Relaxed structures: I41/amd Sn(100) on Fm-3m HoS(100)

5 cells of Sn(100) on 6 of HoS(100), with [01-2] along [01-3]; the film is strained by +0.5% and −4.4% in the plane and +2.0% along its normal. The learned potential PET-MAD placed the film on the substrate, for up to three pairs of terminations. DFT then relaxed up to 6 Å on each side of the interface, with the rest of the substrate held and the rest of the film rigid, and the same atoms of each slab alone.

The interface (Ho30S30Sn40), relaxed in r2SCAN+rVV10:
100
Lattice="3.8588 7.7177 0 -7.7177 7.7177 0 0 0 38.4" pbc="T T F"
S -1.93 1.932 7.542
S -5.789 5.791 7.542
S -1.93 5.791 7.542
S 1.929 5.791 7.542
S -5.789 9.649 7.542
S -1.93 9.649 7.542
Ho 0 0.002 7.856
Ho -3.859 3.86 7.856
Ho 0 3.86 7.856
Ho -3.859 7.719 7.856
Ho 0 7.719 7.856
Ho -3.859 11.578 7.856
Ho -1.929 1.929 10.419
Ho -5.788 5.788 10.419
Ho -1.929 5.788 10.419
Ho 1.929 5.788 10.419
Ho -5.788 9.647 10.419
Ho -1.929 9.647 10.419
S -0.001 0.001 10.491
S -3.86 3.86 10.491
S -0.001 3.86 10.491
S -3.86 7.719 10.491
S -0.001 7.719 10.491
S -3.86 11.577 10.491
Ho 0 0 13.208
S -1.929 1.929 13.208
Ho -3.859 3.859 13.208
Ho 0 3.859 13.208
S -5.788 5.788 13.208
S -1.929 5.788 13.208
S 1.929 5.788 13.208
Ho -3.859 7.718 13.208
Ho 0 7.718 13.208
S -5.788 9.647 13.208
S -1.929 9.647 13.208
Ho -3.859 11.576 13.208
Ho -1.922 1.921 15.93
Ho -5.78 5.781 15.93
Ho -1.935 5.794 15.928
Ho 1.927 5.791 15.928
Ho -1.932 9.65 15.928
Ho -5.792 9.653 15.928
S -3.853 3.853 16.046
S -0.004 3.863 16.045
S -7.711 7.712 16.045
S -3.863 7.722 16.046
S -0.002 7.72 16.047
S -3.861 11.579 16.046
S -1.896 1.896 18.616
S -1.952 5.809 18.612
S 1.921 5.803 18.609
S -5.814 9.669 18.612
S -1.938 9.662 18.609
S -1.898 13.472 18.615
Ho -3.808 3.813 19.105
Ho -0.028 3.897 19.104
Ho -0.019 7.733 19.102
Ho -3.89 7.753 19.093
Ho -3.879 11.589 19.104
Ho -3.812 15.387 19.111
Sn 1.365 3.225 21.835
Sn -1.838 3.944 21.792
Sn 0.497 6.213 21.818
Sn -2.511 7.044 21.831
Sn -5.695 7.851 21.789
Sn -0.272 9.456 21.8
Sn -3.355 10.046 21.818
Sn -4.121 13.293 21.799
Sn 2.746 8.618 21.857
Sn -1.1 12.515 21.852
Sn -1.825 4.085 24.734
Sn -5.663 7.722 24.732
Sn -0.255 9.262 24.74
Sn -4.138 13.35 24.74
Sn 1.263 3.11 24.766
Sn 0.492 6.187 24.754
Sn -2.609 7.2 24.76
Sn 2.824 8.712 24.78
Sn -3.385 10.276 24.755
Sn -1.026 12.334 24.772
Sn 1.25 3.36 27.762
Sn -1.794 3.818 27.762
Sn 0.479 6.447 27.762
Sn -2.566 6.905 27.762
Sn -5.696 7.99 27.762
Sn 2.836 8.449 27.762
Sn -0.293 9.534 27.762
Sn -3.338 9.992 27.762
Sn -1.065 12.621 27.762
Sn -4.11 13.079 27.762
Sn 1.291 3.079 30.736
Sn -1.83 4.108 30.737
Sn 0.519 6.166 30.736
Sn -2.602 7.195 30.737
Sn -5.655 7.71 30.736
Sn 2.8 8.739 30.737
Sn -0.253 9.253 30.736
Sn -3.374 10.282 30.737
Sn -1.025 12.34 30.736
Sn -4.146 13.369 30.737

The strained slab of I41/amd Sn(100) alone (Sn40), relaxed in r2SCAN+rVV10:
40
Lattice="3.8588 7.7177 0 -7.7177 7.7177 0 0 0 22.4" pbc="T T F"
Sn 1.286 3.127 6.709
Sn -1.81 4.059 6.708
Sn 0.514 6.214 6.709
Sn -2.582 7.146 6.708
Sn -5.66 7.757 6.709
Sn 2.821 8.689 6.708
Sn -0.258 9.301 6.709
Sn -3.353 10.233 6.708
Sn -1.03 12.388 6.709
Sn -4.125 13.32 6.708
Sn 1.286 3.225 9.685
Sn -1.811 3.96 9.685
Sn 0.514 6.312 9.685
Sn -2.583 7.047 9.685
Sn -5.66 7.856 9.685
Sn 2.82 8.591 9.685
Sn -0.257 9.4 9.685
Sn -3.354 10.134 9.685
Sn -1.029 12.487 9.685
Sn -4.126 13.221 9.685
Sn 1.258 3.362 12.687
Sn -1.787 3.821 12.688
Sn 0.486 6.449 12.687
Sn -2.558 6.908 12.688
Sn -5.688 7.993 12.687
Sn 2.844 8.451 12.688
Sn -0.285 9.536 12.687
Sn -3.33 9.995 12.688
Sn -1.057 12.623 12.687
Sn -4.102 13.082 12.688
Sn 1.298 3.081 15.662
Sn -1.823 4.111 15.663
Sn 0.527 6.168 15.662
Sn -2.594 7.198 15.663
Sn -5.648 7.712 15.662
Sn 2.808 8.741 15.663
Sn -0.245 9.255 15.662
Sn -3.366 10.285 15.663
Sn -1.017 12.343 15.662
Sn -4.138 13.372 15.663
